Relaxed surfaces of Al3CrS6 (R3)

Miller indices refer to the conventional cell with roughly a = 6.0 Å, c = 17.0 Å. A slab's termination, or an adsorbate's site, needn't be the most stable one. Unless it was free, the lattice is the bulk crystal's, which may come from another functional.

A (11-26) slab (18 Al, 6 Cr and 36 S atoms), relaxed in r2SCAN with the first 20 atoms held:
60
Lattice="8.9476 0 0 -4.0359 9.5941 0 0 0 25.2623" pbc="T T F"
S 1.776 6.515 11.317
S 0.558 9.578 11.256
S 3.114 3.136 11.39
Cr 3.889 5.4 11.475
Al 5.325 2.24 11.58
Al 0.877 2.251 11.609
S 7.571 1.362 11.82
Al 2.784 8.699 11.752
S 6.099 4.506 11.948
S 4.88 7.581 11.884
S 0.558 3.932 13.314
S 1.776 0.869 13.375
S -0.922 7.084 13.448
Cr -0.147 9.348 13.533
Al 1.289 6.188 13.638
Al 5.789 6.199 13.667
Al 2.784 3.053 13.81
S 4.88 1.935 13.942
S 3.535 5.31 13.878
S 2.063 8.455 14.006
S -0.023 1.934 7.131
S 2.954 2.984 7.172
S 6.879 4.794 7.198
S -3.158 8.265 7.177
Cr -1.185 7.055 7.478
S 1.042 6.162 7.578
S -0.064 9.146 7.634
Al 1.918 0.701 7.73
Al 0.938 3.9 7.82
Al 4.857 3.968 7.839
S 4.453 5.686 9.232
S 5.86 2.521 9.291
S 3.133 8.825 9.318
Cr 8.034 1.512 9.38
Al 0.884 7.876 9.402
Al 5.325 7.914 9.447
Al 6.822 4.751 9.672
S -1.411 6.967 9.794
S 1.235 0.566 9.942
S 0.023 3.706 9.934
S 6.651 4.732 15.319
S 8.048 1.498 15.35
S 5.42 7.874 15.383
Cr -0.123 3.712 15.596
Al 1.267 0.52 15.732
Al 5.79 0.565 15.822
S 2.149 2.778 16.02
S 0.809 5.942 15.977
Al -1.348 6.968 15.957
S -0.525 9.243 15.953
Al 1.822 4.503 17.44
Al 5.81 4.563 17.452
Cr 4.693 7.709 17.59
S 2.643 8.904 17.581
Al 7.852 1.383 17.669
S 5.705 2.307 17.76
S 0.831 0.197 18.047
S -0.198 3.65 18.083
S 3.755 5.437 18.088
S -2.195 6.553 18.131

A (11-23) slab (24 Al, 8 Cr and 48 S atoms), relaxed in r2SCAN with the first 24 atoms held:
80
Lattice="10.4084 0 0 -3.4695 12.7967 0 0 0 24.8081" pbc="T T F"
S 5.153 4.847 10.403
S 3.418 11.245 10.403
Al 6.939 0.655 11.384
Al 5.204 7.053 11.384
S 3.361 2.925 12.445
S 6.993 2.881 12.363
S 1.626 9.323 12.445
S 5.259 9.279 12.363
S 0.054 2.969 12.529
S -1.681 9.368 12.529
Cr 1.735 4.722 12.624
Cr 0 11.121 12.624
Al 8.674 4.596 12.692
Al 6.939 10.994 12.692
Al 5.204 4.387 12.802
Al 3.469 10.785 12.802
S 6.878 6.166 12.883
S 5.143 12.564 12.883
S 3.582 6.208 12.962
S 1.848 12.606 12.962
S -0.052 6.258 13.056
S -1.786 12.656 13.056
Al 1.735 2.066 14.037
Al 0 8.464 14.037
S 3.349 0.208 7.022
S 0.088 0.28 6.993
S 1.615 6.606 7.022
S -1.647 6.678 6.993
S 6.917 2.595 7.125
S 5.182 8.993 7.125
Cr 1.778 1.948 7.441
Cr 0.044 8.346 7.441
S -0.029 3.513 7.616
S -1.763 9.911 7.616
Al 4.919 1.7 7.73
Al 8.914 1.745 7.691
S 3.549 3.488 7.677
Al 3.184 8.099 7.73
Al 7.18 8.143 7.691
S 1.815 9.886 7.677
Al -0.044 5.719 8.611
Al -1.779 12.117 8.611
S 1.74 1.507 9.727
S 0.005 7.905 9.727
S 8.645 1.489 9.911
S 6.911 7.887 9.911
S 5.218 1.56 9.968
Cr 6.945 3.247 9.952
Al 3.402 3.277 10.042
S 3.483 7.958 9.968
Cr 5.21 9.646 9.952
Al 1.667 9.676 10.042
Al 0.024 3.075 10.217
S 1.632 4.832 10.215
S 8.764 4.783 10.223
Al -1.71 9.473 10.217
S -0.103 11.231 10.215
S 7.029 11.181 10.223
S 8.632 4.251 14.99
S 6.897 10.65 14.99
S 1.8 4.324 15.051
S 5.182 4.339 15.136
S 0.065 10.722 15.051
S 3.448 10.738 15.136
Al 3.46 6.239 15.239
Al 1.726 12.637 15.239
Al -0.016 5.884 15.334
Al -1.751 12.283 15.334
Cr 7.013 6.002 15.49
Cr 5.278 12.401 15.49
S 0.194 1.139 15.731
S 3.353 1.094 15.733
S -1.541 7.537 15.731
S 1.618 7.492 15.733
S 6.899 1.072 16.175
S 5.164 7.47 16.175
Al 6.907 3.325 16.32
Al 5.173 9.723 16.32
S 7.145 4.994 17.671
S 5.41 11.393 17.671

A (01-15) slab (24 Al, 8 Cr and 48 S atoms), relaxed in r2SCAN with the first 32 atoms held:
80
Lattice="10.7783 0 0 3.3504 11.5421 0 0 0 25.0889" pbc="T T F"
Al 3.986 1.972 10.351
Al 5.661 7.743 10.351
Al 8.156 0.761 10.661
Al 9.831 6.532 10.661
S 11.638 4.971 11.022
Cr 3.228 5.32 10.98
S 13.313 10.742 11.022
Cr 4.904 11.091 10.98
S 5.622 5.571 11.322
S 7.297 11.342 11.322
S 9.507 2.35 11.879
S 11.182 8.121 11.879
Al 1.07 2.818 12.047
Al 2.745 8.589 12.047
S 3.44 3.271 12.269
S 5.115 9.042 12.269
S 7.336 0.055 12.82
S 9.011 5.826 12.82
S 1.312 0.662 13.127
S 2.987 6.433 13.127
Al 9.739 0.302 13.191
Al 11.414 6.073 13.191
Al 4.805 4.862 13.501
Al 6.481 10.634 13.501
Cr 8.981 3.65 13.82
Cr 10.656 9.421 13.82
S 6.612 3.301 13.862
S 8.288 9.072 13.862
S 11.374 3.901 14.162
S 13.049 9.672 14.162
S 4.482 0.68 14.719
S 6.157 6.451 14.719
S 11.221 3.553 6.92
S 12.897 9.324 6.92
S 6.926 3.431 7.069
S 8.601 9.202 7.069
Al 9.16 3.364 7.889
Al 10.835 9.135 7.889
S 4.146 1.006 8.105
Al 2.096 2.751 8.137
S 5.822 6.777 8.105
Al 3.772 8.522 8.137
Cr 6.596 1.397 8.211
Cr 8.271 7.168 8.211
S 8.935 1.236 8.494
S 10.61 7.007 8.494
S 3.715 4.132 8.943
S 5.39 9.903 8.943
Al 6.14 4.541 9.073
Al 7.815 10.312 9.073
S 8.458 5.009 9.362
S 10.133 10.78 9.362
S 1.526 1.716 10.023
S 3.201 7.487 10.023
S 6.305 2.4 10.279
S 7.98 8.171 10.279
Al 6.896 1.174 15.033
Al 8.571 6.945 15.033
S 9.201 1.601 15.086
S 10.876 7.373 15.086
S 3.809 4.06 15.488
S 5.485 9.831 15.488
S 8.777 4.701 16.012
S 10.452 10.472 16.012
Al 6.244 4.311 16.114
Al 7.92 10.083 16.114
Al 11.016 3.818 16.438
Al 12.691 9.589 16.438
Cr 3.891 1.869 16.591
Cr 5.566 7.64 16.591
S 1.558 1.96 16.845
S 3.233 7.731 16.845
S 6.209 2.196 17.039
S 7.884 7.967 17.039
Al 3.21 5.533 17.162
Al 4.885 11.304 17.162
S 11.949 5.14 17.922
S 5.426 5.645 17.895
S 13.624 10.911 17.922
S 7.101 11.416 17.895
